Relaxed structures: Cu2PtC6N8H6

One point defect at a time was put into Cu2PtC6N8H6: H vacancy; Cu vacancy; C-on-Cu antisite. The perfect cell has 69 atoms. Its lattice was held, and the atoms relaxed.

Cu2PtC6N8H6 (P-3m1), relaxed in r2SCAN+D3(BJ):
{"group": "P-3m1", "cell": {"a": 7.718, "c": 5.751}, "sites": [["C", "6i", 0.1241, 0.2483, 0.1967], ["Cu", "2d", "1/3", "2/3", 0.4167], ["H", "6i", 0.1931, 0.5966, 0.8411], ["N", "2d", "1/3", "2/3", 0.7736], ["N", "6i", 0.1992, 0.3984, 0.2968], ["Pt", "1a", 0, 0, 0]]}

Cu2PtC6N8H6 (P-3m1), relaxed in rVV10:
{"group": "P-3m1", "cell": {"a": 7.797, "c": 5.796}, "sites": [["C", "6i", 0.1242, 0.2484, 0.8015], ["Cu", "2d", "1/3", "2/3", 0.5782], ["H", "6i", 0.1932, 0.5966, 0.1521], ["N", "2d", "1/3", "2/3", 0.2196], ["N", "6i", 0.1988, 0.3976, 0.7004], ["Pt", "1a", 0, 0, 0]]}

A neutral H vacancy in Cu2PtC6N8H6 (P-3m1), 69-atom cell, spin-polarized, relaxed in rVV10:
68
Lattice="7.7971 0 5.7962 -3.8985 6.7525 5.7962 -3.8985 -6.7525 5.7962" pbc="T T T"
N 2.337 -1.332 4.008
N -0.018 2.652 4.045
N -2.359 -1.355 4.067
C -1.466 -0.866 4.634
C 1.458 -0.853 4.605
C -0.007 1.644 4.631
H -3.062 2.837 4.846
H -0.881 -4.123 4.86
Pt -3.874 -6.727 5.837
Pt 0.003 -0.036 5.772
H -3.475 -2.685 6.493
H 3.142 -2.668 6.61
H -4.294 -1.287 6.719
H 3.908 -1.224 6.709
H -0.583 3.854 6.659
H 1.048 3.898 6.815
C 0 -1.727 6.906
C -1.455 0.805 6.922
C 1.457 0.807 6.921
C -2.431 -5.844 6.966
C 6.359 0.859 6.982
C -3.876 5.098 6.989
N -4.205 -2.248 7.063
N 3.92 -2.185 7.065
N 0.186 4.388 7.073
N -1.58 -5.296 7.538
N -0.022 -2.729 7.495
N -2.335 1.321 7.487
N 2.316 1.324 7.515
N -3.897 4.072 7.542
N 5.474 1.353 7.559
Cu -3.915 2.23 8.186
Cu 3.873 2.25 8.228
Cu -0.146 -4.394 8.526
Cu -3.914 -2.292 9.12
Cu 3.846 -2.246 9.146
Cu 0.038 4.538 9.144
N -2.347 -1.349 9.783
N 2.275 -1.315 9.826
N 3.884 -4.062 9.856
N -5.46 -1.352 9.907
N -0.02 2.707 9.855
N 1.612 5.409 9.895
N 0.12 -4.591 10.334
N -3.947 2.175 10.271
N 3.904 2.341 10.304
C -1.497 -0.833 10.391
C 1.396 -0.82 10.409
C -0.049 1.694 10.43
C 3.904 -5.061 10.457
C -6.32 -0.827 10.493
C 2.479 5.916 10.487
H -3.948 1.215 10.628
H 0.894 -5.122 10.742
H -3.141 2.64 10.697
H 3.096 2.838 10.688
H 3.916 1.421 10.754
H -0.464 -4.26 11.107
Pt -0.063 0.007 11.564
H -3.691 -1.467 12.377
H 0.876 4.137 12.497
H 2.718 -2.722 12.613
C -0.058 -1.678 12.704
C -1.524 0.841 12.721
C 1.4 0.842 12.712
N -0.046 -2.684 13.293
N -2.382 1.336 13.332
N 2.293 1.337 13.274

A neutral Cu vacancy in Cu2PtC6N8H6 (P-3m1), 69-atom cell, spin-polarized, relaxed in r2SCAN+D3(BJ):
{"group": "R3", "cell": {"a": 13.368, "c": 17.254}, "sites": [["C", "9b", 0.001, 0.4651, 0.4004], ["C", "9b", 0.0042, 0.2169, 0.2715], ["C", "9b", 0.0044, 0.2092, 0.6035], ["C", "9b", 0.1216, 0.3341, 0.0684], ["C", "9b", 0.1227, 0.3376, 0.4038], ["C", "9b", 0.125, 0.4561, 0.6023], ["Cu", "3a", 0, 0, 0.5249], ["Cu", "3a", 0, 0, 0.8623], ["Cu", "9b", 0.0017, 0.6752, 0.4776], ["H", "9b", 0.0009, 0.7874, 0.2523], ["H", "9b", 0.0045, 0.9321, 0.7214], ["H", "9b", 0.0128, 0.6062, 0.6165], ["H", "9b", 0.0668, 0.7229, 0.2888], ["H", "9b", 0.0708, 0.07, 0.0449], ["H", "9b", 0.0708, 0.0686, 0.3835], ["N", "3a", 0, 0, 0.0664], ["N", "3a", 0, 0, 0.4069], ["N", "3a", 0, 0, 0.7438], ["N", "9b", 0.0008, 0.5281, 0.1051], ["N", "9b", 0.001, 0.1373, 0.8995], ["N", "9b", 0.0026, 0.135, 0.568], ["N", "9b", 0.0059, 0.5434, 0.4322], ["N", "9b", 0.0089, 0.1463, 0.2355], ["N", "9b", 0.0443, 0.667, 0.9215], ["N", "9b", 0.1428, 0.7984, 0.101], ["Pt", "9b", 0.0007, 0.3389, 0.3367]]}

A neutral C-on-Cu antisite in Cu2PtC6N8H6 (P-3m1), 69-atom cell, spin-polarized, relaxed in r2SCAN+D3(BJ):
{"group": "R3", "cell": {"a": 13.368, "c": 17.254}, "sites": [["C", "3a", 0, 0, 0.2257], ["C", "9b", 0, 0.459, 0.732], ["C", "9b", 0.0003, 0.4555, 0.0656], ["C", "9b", 0.004, 0.2111, 0.603], ["C", "9b", 0.1194, 0.4521, 0.9316], ["C", "9b", 0.1255, 0.3345, 0.7337], ["C", "9b", 0.127, 0.4584, 0.6012], ["Cu", "3a", 0, 0, 0.5304], ["Cu", "3a", 0, 0, 0.8592], ["Cu", "9b", 0.0001, 0.6645, 0.1391], ["H", "9b", 0.0001, 0.93, 0.7177], ["H", "9b", 0.0002, 0.9296, 0.0488], ["H", "9b", 0.0077, 0.7438, 0.6134], ["H", "9b", 0.0629, 0.6674, 0.9497], ["H", "9b", 0.0702, 0.07, 0.3893], ["H", "9b", 0.0778, 0.6736, 0.6127], ["N", "3a", 0, 0, 0.0703], ["N", "3a", 0, 0, 0.4119], ["N", "3a", 0, 0, 0.7402], ["N", "9b", 0.0004, 0.5308, 0.0987], ["N", "9b", 0.001, 0.1457, 0.2244], ["N", "9b", 0.0016, 0.5343, 0.4333], ["N", "9b", 0.0039, 0.1359, 0.5698], ["N", "9b", 0.0064, 0.6726, 0.5916], ["N", "9b", 0.1341, 0.7979, 0.0987], ["N", "9b", 0.1351, 0.0025, 0.8992], ["Pt", "9b", 0.0027, 0.3355, 0.6672]]}
